Relaxed crystal structures

HoFeB (P4/nmm), relaxed in r2SCAN+rVV10:
{"group": "P4/nmm", "origin": 2, "cell": {"a": 3.414, "c": 7.879}, "sites": [["Ho", "2c", 0.25, 0.25, 0.3096], ["Fe", "2a", 0.75, 0.25, 0], ["B", "2c", 0.25, 0.25, 0.8461]]}

HoFeCo (Imma), relaxed in r2SCAN+rVV10:
{"group": "Imma", "cell": {"a": 5.166, "b": 5.189, "c": 6.961}, "sites": [["Ho", "4e", 0, 0.25, 0.629], ["Fe", "4c", 0.25, 0.25, 0.25], ["Co", "4a", 0, 0, 0]]}

HoMgFe2Co2 (Imm2), relaxed in r2SCAN+rVV10:
{"group": "Imm2", "cell": {"a": 5.031, "b": 4.995, "c": 6.97}, "sites": [["Ho", "2a", 0, 0, 0.629], ["Mg", "2b", 0, 0.5, 0.375], ["Fe", "4c", 0.2477, 0, 0.2498], ["Co", "4d", 0, 0.2509, 0.0007]]}

HoFe2B2 (I4/mmm), relaxed in r2SCAN+rVV10:
{"group": "I4/mmm", "cell": {"a": 3.452, "c": 9.606}, "sites": [["Ho", "2a", 0, 0, 0], ["Fe", "4d", 0, 0.5, 0.25], ["B", "4e", 0, 0, 0.3794]]}

HoFe2Ge2 (I4/mmm), relaxed in r2SCAN+rVV10:
{"group": "I4/mmm", "cell": {"a": 3.882, "c": 10.81}, "sites": [["Ho", "2a", 0, 0, 0], ["Fe", "4d", 0, 0.5, 0.25], ["Ge", "4e", 0, 0, 0.3861]]}

HoFe4B (P6/mmm), relaxed in r2SCAN+rVV10:
{"group": "P6/mmm", "cell": {"a": 5.027, "c": 7.033}, "sites": [["Ho", "1a", 0, 0, 0], ["Ho", "1b", 0, 0, 0.5], ["Fe", "2c", "1/3", "2/3", 0], ["Fe", "6i", 0.5, 0, 0.2845], ["B", "2d", "1/3", "2/3", 0.5]]}

HoFe3B2 (P6/mmm), relaxed in r2SCAN+rVV10:
{"group": "P6/mmm", "cell": {"a": 5.071, "c": 3.099}, "sites": [["Ho", "1a", 0, 0, 0], ["B", "2c", "1/3", "2/3", 0], ["Fe", "3g", 0.5, 0, 0.5]]}

Ho2Fe2Si2C (C2/m), relaxed in r2SCAN+rVV10:
{"group": "C2/m", "cell": {"a": 10.594, "b": 3.904, "c": 6.728, "beta": 130}, "sites": [["Ho", "4i", 0.4412, 0, 0.7077], ["Fe", "4i", 0.2019, 0, 0.0988], ["Si", "4i", 0.1577, 0, 0.711], ["C", "2a", 0, 0, 0]]}
